Relaxed surfaces of Rh2BeO4 (Pnma)

Miller indices refer to the conventional cell with roughly a = 10.1 Å, b = 5.9 Å, c = 4.6 Å. A slab's termination, or an adsorbate's site, needn't be the most stable one. Unless it was free, the lattice is the bulk crystal's, which may come from another functional.

A (101) slab (12 Be, 48 O and 24 Rh atoms), relaxed in r2SCAN:
84
Lattice="5.8416 0 0 0 11.113 0 0 0 27.1185" pbc="T T F"
Be 4.381 10.915 7.408
O 3.096 10.08 7.589
O 5.667 10.08 7.589
O 1.46 5.595 7.963
O 4.381 5.067 8.103
Be 1.46 7.114 8.193
Rh 4.381 3.096 8.344
Rh 4.381 8.68 8.298
O 4.381 1.065 8.374
O 1.46 1.266 8.859
O 0.138 7.551 8.945
O 2.783 7.551 8.945
Rh 0.014 0.007 9.365
Rh 2.907 0.007 9.365
Rh 2.928 5.548 9.372
Rh 5.834 5.548 9.372
O 3.083 3.556 9.822
O 5.679 3.556 9.822
O 4.381 9.787 9.9
O 1.46 10.079 10.34
Rh 1.46 2.452 10.46
Rh 1.46 8.051 10.522
O 1.46 6.041 10.722
Be 4.381 3.885 10.846
O 4.381 5.501 10.824
O 0.162 0.997 11.168
O 2.759 0.997 11.168
Be 4.381 9.141 11.349
Be 1.46 0.048 11.592
O 3.07 8.226 11.779
O 5.693 8.226 11.779
O 1.46 3.71 12.135
Be 1.46 5.369 12.135
O 4.381 3.194 12.245
Rh 4.381 1.176 12.425
Rh 4.381 6.724 12.443
O 4.381 10.257 12.582
O 1.46 10.524 13.033
O 0.152 5.667 13.136
O 2.769 5.667 13.136
Rh 0 3.669 13.559
Rh 2.921 3.669 13.559
Rh 0 9.226 13.559
Rh 2.921 9.226 13.559
O 3.073 1.672 13.983
O 5.689 1.672 13.983
O 4.381 7.927 14.086
O 1.46 8.194 14.537
Rh 1.46 0.615 14.676
Rh 1.46 6.163 14.694
O 1.46 4.145 14.874
Be 4.381 1.969 14.984
O 4.381 3.628 14.984
O 0.149 10.226 15.34
O 2.772 10.226 15.34
Be 4.381 7.29 15.526
Be 1.46 9.31 15.77
O 3.082 6.341 15.951
O 5.68 6.341 15.951
O 1.46 1.838 16.294
Be 1.46 3.454 16.272
O 4.381 1.297 16.397
Rh 4.381 10.4 16.597
Rh 4.381 4.886 16.659
O 4.381 8.373 16.778
O 1.46 8.665 17.219
O 0.163 3.783 17.297
O 2.758 3.783 17.297
Rh 0.007 1.791 17.746
Rh 2.913 1.791 17.746
Rh 2.935 7.332 17.754
Rh 5.827 7.332 17.754
O 3.059 10.9 18.173
O 5.703 10.9 18.173
O 4.381 6.072 18.26
O 1.46 6.274 18.744
Rh 1.46 4.243 18.775
Rh 1.46 9.771 18.821
Be 4.381 0.224 18.926
O 1.46 2.272 19.015
O 4.381 1.744 19.156
O 0.175 8.372 19.529
O 2.746 8.372 19.529
Be 1.46 7.537 19.711

A (111) slab (16 Be, 64 O and 32 Rh atoms), relaxed in r2SCAN with the first 45 atoms held:
112
Lattice="7.4227 0 0 2.8254 10.7478 0 0 0 28.6602" pbc="T T F"
O 1.771 0.882 11.423
Be 7.506 9.463 11.737
O 4.347 6.668 12.247
O 6.787 1.19 12.538
O 5.482 3.815 12.467
Rh 4.857 1.887 12.627
Rh 6.277 7.264 12.618
O 3.171 9.586 12.625
Rh 3.711 4.77 12.692
Rh 5.124 10.144 12.692
Rh 1.145 2.275 12.766
Rh 2.566 7.653 12.756
O 8.059 8.349 12.845
O 7.077 10.701 12.759
O 1.941 5.724 12.916
O 3.075 2.872 13.137
Be 7.339 0.077 13.647
O 5.652 8.658 13.961
O 1.425 0.648 14.061
O 7.963 3.691 14.089
Be 8.392 5.296 14.079
O 6.883 6.001 14.12
Rh 6.01 4.165 14.389
Rh 7.423 9.539 14.389
O 5.137 2.33 14.659
Be 3.628 3.034 14.699
O 4.057 4.639 14.69
O 3.172 7.683 14.718
O 9.193 10.421 14.818
Be 4.681 8.254 15.132
O 1.522 5.459 15.642
O 2.657 2.607 15.862
O 6.787 10.729 15.934
Rh 2.031 0.678 16.023
Rh 3.452 6.055 16.013
O 7.769 8.378 16.02
Rh 8.309 3.561 16.087
Rh 9.721 8.935 16.087
Rh 5.743 1.067 16.161
Rh 7.163 6.444 16.151
O 5.233 7.141 16.241
O 4.251 9.492 16.154
O 6.538 4.515 16.312
O 7.673 1.663 16.532
Be 7.339 9.616 17.042
O 1.008 0.329 7.112
Rh 2.539 1.181 7.701
O 8.786 10.036 7.997
O 4.454 2.033 8.062
Be 2.85 10.638 8.22
O 7.15 7.874 8.969
O 8.28 5.032 9.091
O 3.166 0.058 9.238
O 2.205 2.426 9.217
Rh 5.111 0.611 9.266
Rh 7.724 3.107 9.326
Rh 6.528 6.033 9.311
Rh 9.021 8.515 9.288
O 7.068 1.163 9.358
Rh 4.024 3.414 9.434
Rh 5.395 8.843 9.412
O 3.462 9.552 9.437
O 4.767 6.977 9.5
O 5.917 4.056 9.748
Be 2.744 1.27 10.269
Be 3.813 6.528 10.636
O 8.502 9.862 10.592
O 4.225 1.851 10.677
O 3.382 4.913 10.698
O 2.276 7.198 10.735
Rh 0.004 0 10.967
Rh 1.416 5.38 10.976
O 7.938 3.556 11.277
Be 6.42 4.253 11.286
O 6.871 5.859 11.266
O 6.006 8.881 11.325
O 2.826 7.452 17.371
O 8.835 10.187 17.43
O 5.137 2.485 17.476
Be 5.622 4.067 17.51
O 4.096 4.779 17.503
Rh 3.197 2.965 17.765
Rh 4.595 8.327 17.785
O 2.309 1.15 18.039
Be 0.803 1.824 18.098
O 1.231 3.448 18.058
O 7.792 6.493 18.139
O 6.368 9.162 18.214
Be 1.88 7.089 18.637
O 6.127 4.253 19.051
O 7.257 1.411 19.286
O 3.937 9.529 19.315
Rh 8.103 4.844 19.374
Rh 4.23 5.261 19.448
O 4.909 7.161 19.44
Rh 9.423 10.203 19.408
Rh 5.479 2.352 19.501
Rh 6.971 7.758 19.517
Rh 5.743 10.612 19.544
O 2.38 5.879 19.596
O 8.84 8.328 19.573
O 3.705 3.308 19.707
O 4.829 0.441 19.913
Be 4.679 8.505 20.272
Be 2.529 2.752 20.558
O 1.213 3.516 20.805
O 6.009 9.036 20.835
O 2.338 1.253 20.858
Rh 7.812 1.684 21.15
Be 5.581 0.66 21.322
O 9.712 10.578 21.393
O 5.842 2.176 21.485

A (011) slab (12 Be, 48 O and 24 Rh atoms), relaxed in r2SCAN with the first 36 atoms held:
84
Lattice="7.4227 0 0 0 10.1255 0 0 0 25.2755" pbc="T T F"
Be 2.742 0.962 10.699
Be 6.453 4.101 10.699
O 4.347 6.702 10.774
O 0.636 8.487 10.774
O 4.251 1.639 10.897
O 0.539 3.424 10.897
Rh 6.277 7.388 10.924
Rh 2.566 7.801 10.924
O 1.941 6.037 11.722
O 5.652 9.151 11.722
Rh 0 0 11.83
Rh 3.711 5.063 11.83
O 1.771 0.974 11.938
O 5.482 4.088 11.938
Rh 4.857 2.325 12.736
Rh 1.145 2.738 12.736
O 6.883 6.702 12.762
O 3.172 8.487 12.762
O 6.787 1.639 12.886
O 3.075 3.424 12.886
Be 0.969 6.024 12.96
Be 4.681 9.164 12.96
O 4.251 0.547 13.508
O 0.54 4.516 13.508
Rh 2.299 0 13.632
Rh 6.01 5.063 13.632
O 4.057 5.61 13.756
O 0.346 9.578 13.756
Be 7.339 0.962 14.303
Be 3.628 4.101 14.303
O 1.522 6.702 14.378
O 5.233 8.487 14.378
O 1.425 1.639 14.501
O 5.137 3.424 14.501
Rh 3.452 7.388 14.528
Rh 7.163 7.801 14.528
O 7.104 6.767 7.312
O 3.392 8.421 7.312
Rh 1.535 7.42 7.524
Rh 5.246 7.769 7.524
O 4.721 5.995 8.059
O 1.009 9.194 8.059
Rh 6.496 5.085 8.214
Rh 2.785 10.103 8.214
O 4.557 0.947 8.338
O 0.846 4.116 8.338
Rh 0.324 2.366 9.188
Rh 4.035 2.697 9.188
O 2.293 6.705 9.194
O 6.004 8.484 9.194
O 2.222 1.662 9.298
O 5.933 3.401 9.298
Be 3.825 5.993 9.341
Be 0.114 9.195 9.341
O 7.086 0.553 9.894
O 3.375 4.51 9.894
Rh 5.118 0.003 10.004
Rh 1.406 5.06 10.004
O 6.87 5.609 10.118
O 3.159 9.579 10.118
O 6.546 6.033 15.34
O 2.835 9.155 15.34
Rh 4.604 0.003 15.466
Rh 0.893 5.059 15.466
O 6.378 0.971 15.573
O 2.667 4.092 15.573
Be 5.362 5.839 16.332
O 4.022 6.605 16.308
O 0.311 8.583 16.308
Be 1.65 9.35 16.332
Rh 2.031 2.3 16.355
Rh 5.742 2.763 16.355
O 3.955 1.657 16.497
O 0.244 3.406 16.497
O 1.452 0.553 17.114
O 5.163 4.509 17.114
Rh 6.935 0.075 17.232
Rh 3.224 4.988 17.232
O 1.263 5.55 17.396
O 4.975 9.639 17.396
Be 4.707 0.993 17.752
Be 0.996 4.069 17.752
O 6.02 1.747 18.09
O 2.309 3.316 18.09

A (121) slab (20 Be, 80 O and 40 Rh atoms), relaxed in r2SCAN:
140
Lattice="10.8633 0 0 3.861 10.4207 0 0 0 26.2113" pbc="T T F"
O 5.015 9.166 7.328
O 13.037 9.867 7.404
O 10.38 8.975 7.477
O 7.452 10.038 7.652
O 10.883 5.917 7.95
O 5.74 6.414 7.865
Rh 6.576 8.23 7.87
Rh 4.745 2.867 8.05
O 8.253 7.024 8.037
Be 11.772 9.411 8.157
Rh 14.657 10.242 8.164
Rh 5.44 0.063 8.271
Be 10.429 4.482 8.304
Rh 7.323 5.335 8.316
Rh 12.742 5.306 8.318
O 3.033 6.996 8.261
O 11.669 3.574 8.49
Be 3.003 0.638 8.599
Be 4.393 6.198 8.621
O 8.99 4.134 8.743
O 3.814 4.607 8.67
O 6.479 3.395 8.751
Rh 10.034 7.502 8.857
O 7.306 0.446 9.01
Rh 8.17 2.231 8.982
O 1.593 0.761 9.167
O 4.269 1.413 9.246
O 9.937 1.387 9.438
O 11.815 8.438 9.545
O 6.559 8.351 9.85
O 9.218 9.093 9.826
O 3.543 9.413 10
Rh 11.63 2.376 10.135
Rh 13.585 7.583 10.143
O 12.738 5.734 10.245
Be 6.465 3.751 10.346
O 7.047 5.304 10.305
O 4.457 6.421 10.344
O 10.04 6.346 10.604
Be 9.965 0.396 10.743
Rh 8.923 4.649 10.721
Rh 3.51 4.657 10.685
Be 7.925 8.875 10.669
Rh 5.4 9.827 10.694
Rh 10.869 9.838 10.692
O 7.814 2.944 10.863
O 2.543 2.871 11.068
O 5.135 3.531 11.146
O 10.805 3.971 11.097
Be 11.39 5.529 11.087
Rh 4.264 1.684 11.276
Rh 6.212 6.885 11.264
O 7.281 10.254 11.362
O 8.649 0.195 11.593
O 0.448 0.861 11.588
O 6.044 0.824 11.854
O 7.962 7.853 11.968
O 13.55 7.788 12.234
O 5.364 8.475 12.211
O 10.555 8.841 12.455
Rh 7.781 1.774 12.552
Rh 9.73 7.001 12.569
Be 2.592 3.169 12.698
O 3.195 4.718 12.705
O 8.868 5.154 12.683
O 11.463 5.825 12.726
O 6.19 5.754 12.986
Be 4.033 8.291 13.048
Rh 5.072 4.046 13.106
Rh 10.503 4.046 13.106
Rh 7.002 9.257 13.106
Rh 12.434 9.257 13.106
O 3.954 2.339 13.226
Be 9.971 10.222 13.163
O 9.544 2.268 13.486
O 1.276 2.939 13.528
O 6.948 3.375 13.507
Be 7.551 4.924 13.513
Rh 0.414 1.092 13.642
Rh 2.363 6.319 13.659
O 14.313 9.672 13.756
O 7.456 0.305 13.977
O 8.64 10.039 14
O 2.181 0.24 14.243
O 4.099 7.269 14.357
O 9.696 7.232 14.623
O 12.357 7.898 14.618
O 6.723 8.26 14.849
Rh 3.931 1.208 14.947
Rh 5.88 6.409 14.936
Be 9.616 2.564 15.125
O 10.201 4.122 15.115
O 5.008 4.562 15.065
O 7.601 5.222 15.143
O 2.329 5.149 15.349
Rh 6.633 3.436 15.527
Rh 12.083 3.444 15.49
Be 11.042 7.697 15.469
Rh 8.605 8.687 15.517
Rh 13.999 8.676 15.519
Be 6.08 9.638 15.542
O 10.966 1.747 15.607
O 5.686 1.672 15.867
O 3.096 2.788 15.906
Be 3.678 4.342 15.865
O 8.269 2.359 15.967
Rh 7.421 0.51 16.068
Rh 9.377 5.717 16.076
O 10.461 9.1 16.212
O 4.787 9.421 16.386
O 7.446 10.162 16.362
O 13.053 10.076 16.666
O 11.07 6.706 16.773
O 5.874 6.68 16.966
O 8.55 7.332 17.045
Rh 12.837 5.861 17.229
O 2.837 7.647 17.201
Rh 10.973 0.591 17.354
O 6.33 3.486 17.541
O 12.017 3.959 17.469
O 3.665 4.698 17.461
Be 5.75 1.895 17.59
Be 7.141 7.455 17.613
O 9.337 4.519 17.722
Rh 2.82 2.758 17.895
Rh 8.265 2.787 17.893
Be 10.577 3.611 17.907
Rh 4.704 8.03 17.94
O 7.111 1.097 17.951
Rh 10.211 8.271 18.047
Be 13.096 9.102 18.054
O 1.89 1.069 18.174
Rh 5.398 5.226 18.162
O 4.403 1.679 18.346
O 10.124 2.175 18.262
Rh 7.429 10.284 18.341
O 6.553 8.476 18.559
O 3.624 9.539 18.734
O 11.831 8.647 18.807
O 8.989 9.347 18.884

A (201) slab (16 Be, 64 O and 32 Rh atoms), relaxed in r2SCAN with the first 46 atoms held:
112
Lattice="5.8416 0 0 0 13.6534 0 0 0 28.2261" pbc="T T F"
O 4.381 8.316 11.462
O 1.46 8.83 11.53
O 1.46 1.793 11.763
Be 1.46 10.416 12.026
Be 4.381 0.627 12.434
O 3.072 13.259 12.554
O 5.691 13.259 12.554
O 3.072 6.327 12.671
O 5.691 6.327 12.671
Rh 4.381 11.627 12.72
Rh 0 8.363 12.863
Rh 2.921 8.363 12.863
Rh 1.46 5.098 13.006
O 0.151 10.399 13.055
O 2.77 10.399 13.055
O 0.151 3.467 13.171
O 2.77 3.467 13.171
Be 1.46 2.445 13.292
Be 4.381 6.309 13.7
O 4.381 1.279 13.962
O 4.381 7.895 14.196
O 1.46 8.41 14.264
Rh 4.381 3.256 14.427
O 1.46 1.398 14.468
Rh 0 0 14.561
Rh 2.921 0 14.561
Rh 1.46 10.397 14.695
O 4.381 12.255 14.655
O 4.381 5.244 14.859
O 1.46 5.758 14.926
O 1.46 12.374 15.16
Be 1.46 7.344 15.423
Be 4.381 11.208 15.831
O 3.072 10.187 15.951
O 5.691 10.187 15.951
O 3.072 3.255 16.067
O 5.691 3.255 16.067
Rh 4.381 8.555 16.116
Rh 0 5.291 16.259
Rh 2.921 5.291 16.259
Rh 1.46 2.026 16.403
O 0.151 7.327 16.451
O 2.77 7.327 16.451
O 0.151 0.395 16.568
O 2.77 0.395 16.568
Be 1.46 13.026 16.688
O 4.381 7.4 7.242
O 1.46 7.527 7.676
Rh 4.381 9.299 7.721
O 4.381 4.757 7.817
Rh 2.94 6.172 7.77
Rh 5.823 6.172 7.77
Rh 1.46 2.944 8.114
O 4.381 11.297 8.07
O 1.46 11.839 8.09
O 1.46 4.902 8.383
Be 1.46 13.207 8.769
Be 4.381 3.782 8.996
O 3.121 2.662 9.149
O 5.642 2.662 9.149
Rh 4.381 1.066 9.312
O 3.065 9.381 9.294
O 5.698 9.381 9.294
Rh 2.931 11.403 9.426
Rh 5.831 11.403 9.426
Rh 1.46 8.157 9.572
O 0.14 13.461 9.608
O 2.781 13.461 9.608
O 0.135 6.532 9.763
O 2.785 6.532 9.763
Be 1.46 5.525 9.897
Be 4.381 9.398 10.341
O 4.381 4.359 10.566
O 4.381 10.947 10.806
O 1.46 11.489 10.876
Rh 4.381 6.326 11.028
O 1.46 4.473 11.064
Rh 2.925 3.077 11.17
Rh 5.837 3.077 11.17
O 4.381 1.697 11.288
Rh 1.46 13.459 11.293
Be 4.381 3.199 17.094
O 4.381 11.851 17.369
O 4.381 4.821 17.551
O 1.46 5.333 17.649
Rh 4.381 0.183 17.827
O 1.46 11.965 17.867
Rh 2.922 10.564 17.974
Rh 5.84 10.564 17.974
Rh 1.46 7.294 18.119
O 4.381 9.178 18.078
O 4.381 2.164 18.248
O 1.46 2.707 18.314
O 1.46 9.268 18.591
Be 1.46 4.296 18.888
Be 4.381 7.876 18.954
O 3.104 7.065 19.282
O 5.659 7.065 19.282
Rh 4.381 5.449 19.391
O 3.07 0.163 19.457
O 5.692 0.163 19.457
Rh 0.023 2.253 19.7
Rh 2.897 2.253 19.7
O 0.065 4.221 19.728
O 2.856 4.221 19.728
Rh 1.46 12.553 19.728
Be 1.46 10.126 19.928
O 0.179 10.995 19.98
O 2.742 10.995 19.98
Be 4.381 0.374 20.326
O 1.46 1.986 20.862
O 4.381 1.753 21.002

A (100) slab (8 Be, 32 O and 16 Rh atoms), relaxed in r2SCAN:
56
Lattice="4.5795 0 0 0 5.8416 0 0 0 34.1783" pbc="T T F"
Rh 4.491 1.46 7.484
O 3.5 3.026 7.874
O 3.5 5.736 7.874
Be 4.288 4.381 8.52
O 1.248 4.381 8.565
O 1.037 1.46 9.026
Rh 2.3 2.947 9.477
Rh 2.3 5.815 9.477
O 3.576 4.381 10.046
Be 0.302 1.46 10.534
O 3.317 1.46 10.472
O 1.079 0.137 11.142
O 1.079 2.783 11.142
Rh 4.568 4.381 11.824
Rh 2.293 1.46 12.232
O 3.358 3.072 12.921
O 3.358 5.691 12.921
O 1.008 4.381 13.582
Be 2.582 4.381 13.596
O 1.306 1.46 14.01
Rh 0.003 0 14.558
Rh 0.003 2.921 14.558
O 3.28 4.381 15.105
Be 2.001 1.46 15.519
O 3.576 1.46 15.532
O 1.227 0.151 16.197
O 1.227 2.77 16.197
Rh 2.3 4.381 16.883
Rh 0.01 1.46 17.296
O 3.517 3.072 17.982
O 3.517 5.691 17.982
O 1.286 4.381 18.646
Be 4.291 4.381 18.659
O 0.99 1.46 19.073
Rh 2.293 0 19.62
Rh 2.293 2.921 19.62
O 3.596 4.381 20.168
Be 0.293 1.46 20.582
O 3.298 1.46 20.596
O 1.068 0.151 21.257
O 1.068 2.77 21.257
Rh 0.003 4.381 21.947
Rh 2.278 1.46 22.355
O 3.369 3.058 23.036
O 3.369 5.704 23.036
Be 2.591 4.381 23.644
O 1.027 4.381 23.706
O 1.286 1.46 24.132
Rh 0.01 0.026 24.701
Rh 0.01 2.895 24.701
O 3.327 4.381 25.152
O 3.537 1.46 25.613
Be 1.998 1.46 25.659
O 1.21 0.105 26.304
O 1.21 2.816 26.304
Rh 2.201 4.381 26.695

A (010) slab (8 Be, 32 O and 16 Rh atoms), relaxed in r2SCAN with the first 28 atoms held:
56
Lattice="4.5795 0 0 0 10.1255 0 0 0 24.7136" pbc="T T F"
O 1.007 0.974 10.091
Be 2.582 0.962 10.091
Rh 4.573 2.738 10.091
O 3.592 4.516 10.091
O 1.282 6.037 10.091
Be 4.288 6.024 10.091
Rh 2.296 7.801 10.091
O 3.277 9.578 10.091
O 3.356 1.639 11.4
O 3.513 6.702 11.4
Rh 0 0 11.551
Rh 2.29 5.063 11.551
O 1.066 3.424 11.702
O 1.223 8.487 11.702
O 1.302 0.547 13.012
Rh 2.283 2.325 13.012
Be 0.292 4.101 13.012
O 3.297 4.088 13.012
O 0.988 5.61 13.012
Rh 0.007 7.388 13.012
Be 1.998 9.164 13.012
O 3.572 9.151 13.012
O 1.066 3.424 14.321
O 1.223 8.487 14.321
Rh 0 0 14.472
Rh 2.29 5.063 14.472
O 3.356 1.639 14.623
O 3.513 6.702 14.623
O 3.276 4.043 7.13
O 3.593 9.105 7.13
O 1.36 0.547 7.185
O 0.93 5.61 7.185
Rh 2.334 2.269 7.297
Rh 4.535 7.332 7.297
Be 0.134 4.321 7.455
Be 2.156 9.384 7.455
O 1.053 3.448 8.443
O 1.236 8.51 8.443
Rh 0.007 0.007 8.558
Rh 2.283 5.07 8.558
O 3.387 1.65 8.828
O 3.482 6.712 8.828
O 1.031 0.973 15.949
O 3.583 4.478 15.941
O 1.259 6.035 15.949
O 3.287 9.541 15.941
Be 2.638 0.988 16.005
Rh 0.011 2.726 15.985
Be 4.231 6.051 16.005
Rh 2.279 7.789 15.985
O 3.466 1.589 17.21
O 3.403 6.651 17.21
Rh 2.177 4.871 17.319
Rh 0.113 9.933 17.319
O 1.023 3.467 17.442
O 1.266 8.529 17.442

A (211) slab (16 Be, 64 O and 32 Rh atoms), relaxed in r2SCAN with the first 40 atoms held:
112
Lattice="7.4227 0 0 -1.7719 12.4291 0 0 0 26.16" pbc="T T F"
O 5.111 9.724 10.943
Rh 3.085 5.549 11.143
O 1.055 1.359 11.339
Rh -0.627 5.885 11.382
O 3.71 7.448 11.515
Be 5.567 3.529 11.629
O 5.997 0.214 11.801
O 1.303 6.357 11.902
Rh 2.825 2.09 11.992
Rh 1.939 8.305 11.992
O 2.575 10.252 12.083
O -0.347 3.966 12.183
Be 0.083 0.651 12.356
O 0.169 9.161 12.469
O 4.596 2.821 12.646
Rh 4.505 10.724 12.602
Rh 0.794 11.061 12.842
O 6.191 6.886 13.042
O -1.136 11.706 13.118
O 3.171 0.527 13.244
O 3.365 5.42 13.218
Be 1.856 6.087 13.45
Rh 5.124 1.045 13.46
Rh 4.238 7.26 13.46
Be -0.803 8.432 13.471
O 7.077 1.563 13.677
O 5.112 9.099 13.702
O 2.189 2.813 13.803
O 2.285 7.634 13.879
Rh 0.259 3.459 14.079
Rh 3.971 3.795 14.318
O 3.88 11.698 14.275
O 0.885 5.358 14.452
Be 2.742 1.439 14.565
O 1.4 10.553 14.738
O 5.901 4.267 14.838
Rh 0 0 14.928
Rh -0.886 6.215 14.928
O -0.25 8.162 15.019
O 4.251 1.876 15.119
O 4.408 11.104 7.17
O 1.448 4.907 7.295
O 1.604 9.644 7.47
Rh 2.438 11.491 7.626
Be 6.452 0.087 7.741
Rh 3.203 5.22 7.726
O 5.146 0.908 7.889
O 5.223 5.791 7.919
Be 0.278 10.315 7.905
O 0.381 7.081 8.018
O 0.503 11.842 8.014
Rh 5.942 7.546 8.329
O 3.881 3.532 8.386
Be 0.84 5.661 8.543
Rh 2.131 7.99 8.486
O -0.89 9.547 8.575
O 1.426 2.242 8.901
Rh 5.581 4.223 9.047
O 4.09 8.455 8.967
Rh 4.764 10.407 9.033
O 5.425 12.357 9.151
Be 2.898 2.731 9.347
O 2.436 6.1 9.281
O 2.986 11.263 9.501
Rh 1.701 0.4 9.658
O -0.023 4.918 9.681
Rh 5.397 0.735 9.903
O 1.587 8.97 10.137
O 3.48 1.381 10.184
O 5.994 2.625 10.297
O 6.147 7.535 10.324
Rh 0.537 3.13 10.491
Be 4.623 8.218 10.494
Rh -0.373 9.349 10.535
Be 2.016 10.54 10.535
O 2.484 3.652 10.743
O 5.011 4.91 10.845
O 0.521 11.17 10.774
Be 2.896 11.001 15.292
O 4.771 7.076 15.399
Rh 1.688 8.657 15.533
O 1.761 0.722 15.566
Rh 5.406 8.993 15.777
O 3.36 4.773 15.985
O 3.478 9.609 16.058
O 0.54 3.337 16.159
O -1.411 10.881 16.178
Be 6.418 3.932 16.412
Rh 1.404 5.154 16.403
Be 3.812 6.336 16.386
Rh 0.536 11.384 16.423
O 2.295 7.002 16.535
O 2.479 11.875 16.645
O 6.779 0.727 16.741
O -0.548 5.531 16.817
Rh 4.836 1.393 16.978
Rh 1.22 1.682 17.181
O 1.127 9.649 17.255
O 5.46 3.223 17.394
Be 5.612 11.803 17.6
O 3.09 2.216 17.675
O 5.998 8.585 17.663
Rh 3.712 4.096 17.825
O 4.286 6.135 17.904
Rh 3.126 10.368 17.881
Be 0.105 8.758 17.981
O -0.325 12.293 18.016
O 1.967 4.995 18.313
Rh 6.184 6.722 18.263
Rh 2.378 6.942 18.508
O 4.639 11.096 18.584
O 0.536 7.553 18.848

A (210) slab (12 Be, 48 O and 24 Rh atoms), relaxed in r2SCAN:
84
Lattice="4.5795 0 0 0 15.4604 0 0 0 26.9034" pbc="T T F"
O 3.376 5.012 7.289
Rh 4.554 6.332 7.748
O 1.174 7.981 8.199
O 3.526 2.355 8.518
O 3.381 10.15 8.5
Rh 2.397 4.05 8.583
Rh 4.534 11.817 8.727
O 1.287 5.662 9.093
O 1.048 13.436 9.125
Be 1.972 7.169 9.296
O 3.576 7.111 9.361
O 3.322 14.829 9.365
Rh 2.365 1.092 9.574
Rh 4.562 8.834 9.569
Be 0.203 14.602 9.667
Be 4.31 2.806 9.835
Be 2.58 10.518 9.809
O 1.285 2.818 9.881
O 0.98 10.573 9.854
O 3.532 4.245 10.261
O 3.312 11.997 10.267
Rh 0.017 5.958 10.734
O 1.221 7.645 10.738
Rh 2.303 13.699 10.688
O 1.078 15.389 10.733
O 3.543 1.816 11.002
O 3.255 9.591 11
Rh 2.288 3.297 11.556
Rh 4.565 11.031 11.568
O 0.998 4.781 12.084
O 1.306 12.51 12.077
Rh 4.568 0.68 12.329
O 3.51 6.718 12.302
Rh 2.283 8.419 12.322
O 3.381 14.443 12.303
O 1.06 2.36 12.885
O 1.215 10.083 12.883
Be 0.302 3.798 13.234
O 3.31 3.774 13.249
Be 1.992 11.523 13.223
O 3.569 11.52 13.247
Rh 2.3 5.522 13.45
Rh 0.011 13.254 13.454
O 1.279 7.256 13.657
Be 4.281 7.253 13.68
O 1.02 15.002 13.654
Be 2.592 14.978 13.669
O 3.35 0.956 14.018
O 3.505 8.693 14.02
Rh 2.278 2.636 14.574
O 1.091 4.333 14.601
Rh 4.573 10.357 14.581
O 1.22 12.058 14.601
O 3.596 6.266 14.826
O 3.288 13.996 14.819
Rh 4.578 0.019 15.347
Rh 2.276 7.745 15.335
O 1.253 1.5 15.902
O 0.965 9.185 15.903
O 3.368 3.387 16.171
Rh 0.014 5.077 16.215
O 3.511 11.131 16.166
Rh 2.307 12.818 16.169
O 1.022 6.779 16.636
O 1.242 14.532 16.642
O 3.575 0.498 17.022
O 3.269 8.203 17.05
Be 2.02 0.51 17.069
Be 0.29 8.258 17.095
Be 2.493 4.175 17.236
Rh 0.075 2.224 17.33
Rh 2.272 9.942 17.335
O 1.032 3.947 17.539
O 1.286 11.665 17.542
Be 4.261 11.607 17.607
O 3.338 5.34 17.779
O 3.577 13.114 17.81
Rh 2.245 6.959 18.177
Rh 0.107 14.726 18.32
O 1.236 0.961 18.385
O 1.091 8.626 18.404
O 3.464 10.795 18.705
Rh 2.264 12.444 19.155
O 1.086 13.765 19.615

A (120) slab (16 Be, 64 O and 32 Rh atoms), relaxed in r2SCAN:
112
Lattice="4.5795 0 0 0 21.0768 0 0 0 25.451" pbc="T T F"
O 3.383 20.989 7.376
O 1.326 14.91 7.529
Rh 0.162 6.113 7.576
O 3.422 10.519 7.584
O 0.863 4.218 7.659
Rh 4.543 8.837 7.81
Rh 4.512 19.593 7.829
Be 4.457 14.944 7.898
O 3.232 2.67 8.038
O 3.63 13.596 8.033
O 1.298 7.453 8.194
Be 0.102 3.024 8.284
O 1.118 17.963 8.43
Rh 2.349 0.971 8.561
Rh 4.549 11.951 8.586
O 3.637 16.01 8.687
Be 2.613 10.233 8.921
O 3.473 5.737 8.985
O 1.052 10.274 9.009
Rh 2.242 4.04 9.12
Rh 2.308 14.598 9.097
O 1.314 20.374 9.057
O 3.318 8.778 9.41
Be 1.959 18.873 9.413
O 1.01 2.46 9.482
O 3.558 18.905 9.463
O 1.102 13.077 9.842
Rh 2.28 7.124 9.908
Rh 0.014 17.232 9.948
O 3.389 11.236 10.055
O 3.319 0.841 10.325
O 1.252 5.395 10.348
Be 4.258 5.375 10.42
O 1.028 15.551 10.425
Rh 4.564 20.271 10.604
O 3.544 3.922 10.737
Rh 0.026 9.724 10.652
Be 0.324 14.105 10.872
O 3.331 14.068 10.86
O 1.207 18.68 10.919
Rh 4.54 2.24 11.255
O 1.226 8.209 11.265
Rh 2.32 12.39 11.381
O 3.493 6.384 11.473
O 3.514 17.011 11.706
O 0.975 0.54 11.75
Be 2.546 0.523 11.767
O 1.319 10.679 11.895
Rh 2.259 4.85 12.019
Rh 2.311 15.4 11.987
O 3.266 20.157 12.158
Be 2.007 9.229 12.329
O 3.581 9.203 12.326
O 1.094 13.782 12.317
O 1.034 3.325 12.623
Rh 2.291 18.438 12.635
O 3.324 1.539 12.828
Rh 0.001 7.503 12.816
O 3.384 12.159 13.134
O 1.292 16.739 13.125
Be 4.297 16.712 13.122
O 0.976 5.784 13.293
Rh 4.548 0.015 13.432
Rh 0.022 10.542 13.464
O 3.608 15.262 13.556
Be 0.256 4.342 13.684
O 3.265 4.324 13.701
O 1.224 8.93 13.745
O 1.203 19.557 13.978
Rh 0.03 13.552 14.07
Rh 2.25 2.625 14.196
O 3.515 17.733 14.186
O 3.497 7.261 14.532
Be 2.614 11.836 14.579
O 1.041 11.873 14.591
O 1.255 0.942 14.714
Rh 2.274 5.67 14.847
Rh 2.315 16.217 14.799
O 3.318 10.39 15.026
Be 1.968 20.566 15.031
O 1.029 4.023 15.126
O 3.541 20.547 15.103
O 1.099 14.706 15.396
Rh 2.304 8.709 15.503
Rh 4.57 18.817 15.543
O 3.392 12.864 15.609
O 3.3 2.404 15.969
O 1.268 7.037 15.988
Be 4.248 7.068 16.038
O 1.029 17.163 16.041
Rh 4.532 0.824 16.331
O 3.603 5.567 16.395
Rh 0.018 11.343 16.354
O 3.342 15.667 16.442
Be 0.323 15.708 16.53
O 1.183 20.204 16.466
O 1.347 9.931 16.764
Rh 0.06 3.894 16.891
Rh 2.259 13.99 16.865
O 3.408 7.978 17.021
Be 2.392 1.84 17.167
O 3.587 18.488 17.257
O 0.943 2.195 17.413
O 1.34 12.345 17.418
Rh 2.222 6.348 17.622
Be 2.167 10.997 17.553
Rh 2.253 17.105 17.641
O 3.153 0.646 17.792
O 3.616 11.031 17.922
O 1.132 15.422 17.867
Rh 2.452 19.828 17.875
O 1.093 4.952 18.075
